Relaxed structures from a DFT study of WF6 adsorbed on Si0.5Ge0.5(100), with OH on each dimer's Si and H on its Ge, on alternate sides of the row

They can include metastable forms and reference structures, such as a clean host or a free molecule. Learned potentials proposed many of the starting structures, and made any amorphous part.

A slab (F6Ge28H24O4Si28W), relaxed in r2SCAN+rVV10 with the first 32 atoms held:
91
Lattice="11.0667 0 0 0 11.0667 0 0 0 32" pbc="T T F"
H 3.598 0.842 5.015
H 9.121 0.841 5.006
H 4.704 1.916 5.021
H 10.257 1.954 5.036
H 0.807 3.582 5.037
H 6.372 3.599 5.017
H 1.93 4.685 5.029
H 7.483 4.721 5.046
H 9.133 6.326 5.044
H 3.584 6.371 5
H 4.724 7.489 5.036
H 10.237 7.505 5.044
H 0.831 9.102 5.049
H 6.342 9.119 5.042
H 1.928 10.234 5.017
H 7.467 10.225 5.018
Ge 2.767 0 5.959
Ge 8.3 0 5.959
Si 0 2.767 5.959
Ge 5.533 2.767 5.959
Ge 2.767 5.533 5.959
Si 8.3 5.533 5.959
Si 0 8.3 5.959
Si 5.533 8.3 5.959
Si 1.383 1.383 7.343
Ge 6.917 1.383 7.343
Si 4.15 4.15 7.343
Ge 9.683 4.15 7.343
Si 1.383 6.917 7.343
Si 6.917 6.917 7.343
Ge 4.15 9.683 7.343
Ge 9.683 9.683 7.343
Si 2.72 2.809 8.673
Si 0.047 5.513 8.7
Ge 5.536 5.53 8.721
Ge 2.757 8.275 8.744
Si 8.256 8.308 8.686
Si 5.546 11.053 8.714
Ge 0.004 0.038 8.763
Ge 8.334 2.739 8.79
Ge 4.114 1.391 9.986
Ge 9.659 6.9 9.979
Si 1.36 4.127 10.13
Si 6.932 4.16 10.065
Si 1.401 9.694 10.067
Si 9.72 1.391 10.227
Ge 4.166 6.915 10.221
Ge 6.912 9.681 10.164
Ge 5.525 2.781 11.376
Si 8.275 5.55 11.357
Ge 11.053 8.308 11.368
Si 2.77 11.062 11.366
Ge 8.345 -0.001 11.642
Si 0.031 2.762 11.577
Ge 2.726 5.482 11.606
Si 5.548 8.315 11.623
Si 1.467 1.312 12.836
Ge 9.629 4.236 12.841
Si 6.991 6.864 12.839
Si 4.111 9.784 12.829
Ge 6.831 1.443 12.937
Ge 1.275 6.949 12.931
Si 9.764 9.585 12.912
Ge 4.209 4.086 12.961
Si 0.544 10.544 13.997
Si 5.032 0.435 14.148
Ge 7.741 3.366 14.126
Si 6.047 5.113 14.116
Ge 8.805 7.767 14.148
Ge 2.303 8.839 14.084
Ge 3.279 2.168 14.17
Si 10.526 6.009 14.172
F 9.114 0.572 15.035
H 2.827 2.513 15.599
H 8.101 3.109 15.598
H 8.369 8.164 15.564
H 2.645 8.568 15.562
O 5.424 10.935 15.645
O 5.771 5.478 15.704
O 10.922 5.551 15.704
O 0.242 10.891 15.675
F 10.643 2.301 15.797
H 10.789 4.627 15.944
H 5.288 6.282 15.914
H 6.162 0.276 16.116
H 0.968 10.706 16.285
W 9.746 0.958 16.759
F 7.88 0.923 17.01
F 9.526 10.293 17.367
F 0.181 0.836 17.869
F 9.435 2.37 17.907

A slab (F6Ge28H24O4Si28W), relaxed in r2SCAN+rVV10 with the first 32 atoms held:
91
Lattice="11.0667 0 0 0 11.0667 0 0 0 32" pbc="T T F"
H 3.598 0.842 5.015
H 9.121 0.841 5.006
H 4.704 1.916 5.021
H 10.257 1.954 5.036
H 0.807 3.582 5.037
H 6.372 3.599 5.017
H 1.93 4.685 5.029
H 7.483 4.721 5.046
H 9.133 6.326 5.044
H 3.584 6.371 5
H 4.724 7.489 5.036
H 10.237 7.505 5.044
H 0.831 9.102 5.049
H 6.342 9.119 5.042
H 1.928 10.234 5.017
H 7.467 10.225 5.018
Ge 2.767 0 5.959
Ge 8.3 0 5.959
Si 0 2.767 5.959
Ge 5.533 2.767 5.959
Ge 2.767 5.533 5.959
Si 8.3 5.533 5.959
Si 0 8.3 5.959
Si 5.533 8.3 5.959
Si 1.383 1.383 7.343
Ge 6.917 1.383 7.343
Si 4.15 4.15 7.343
Ge 9.683 4.15 7.343
Si 1.383 6.917 7.343
Si 6.917 6.917 7.343
Ge 4.15 9.683 7.343
Ge 9.683 9.683 7.343
Si 2.722 2.814 8.672
Si 0.049 5.518 8.701
Ge 5.544 5.52 8.726
Ge 2.757 8.272 8.745
Si 8.254 8.304 8.685
Si 5.544 11.051 8.711
Ge 11.063 0.045 8.758
Ge 8.334 2.738 8.791
Ge 4.117 1.395 9.981
Ge 9.657 6.9 9.983
Si 1.374 4.144 10.131
Si 6.941 4.151 10.084
Si 1.389 9.696 10.051
Si 9.719 1.399 10.231
Ge 4.169 6.902 10.219
Ge 6.895 9.664 10.159
Si 2.757 0.002 11.338
Ge 5.532 2.763 11.396
Si 8.289 5.544 11.376
Ge 11.04 8.325 11.361
Si 0.044 2.785 11.565
Ge 2.738 5.492 11.633
Si 5.539 8.29 11.63
Ge 8.328 11.05 11.618
Si 1.453 1.312 12.802
Si 4.062 9.754 12.79
Ge 9.668 4.248 12.865
Si 7.002 6.856 12.86
Ge 1.285 6.993 12.923
Si 9.743 9.602 12.899
Ge 6.836 1.402 12.953
Ge 4.221 4.069 12.989
Si 0.436 10.65 14.035
Si 4.986 0.385 14.098
Ge 7.825 3.285 14.149
Si 6.125 5.038 14.078
Ge 2.193 8.951 14.051
Ge 3.263 2.147 14.167
Si 10.567 6.042 14.182
Ge 8.813 7.776 14.152
F 3.465 6.223 15.153
H 2.538 8.718 15.531
O 11.008 0.004 15.559
H 2.829 2.47 15.608
H 8.192 2.978 15.608
O 5.086 7.977 15.631
H 8.367 8.17 15.566
O 5.314 10.72 15.583
F 5.891 5.439 15.652
O 10.97 5.517 15.687
H 5.197 8.949 15.776
H 0.548 0.516 16.1
H 0.598 5.98 16.172
H 5.694 0.191 16.286
W 4.063 6.94 16.785
F 2.221 6.899 17.17
F 3.94 5.155 17.308
F 3.798 8.52 17.727
F 5.501 6.804 17.934
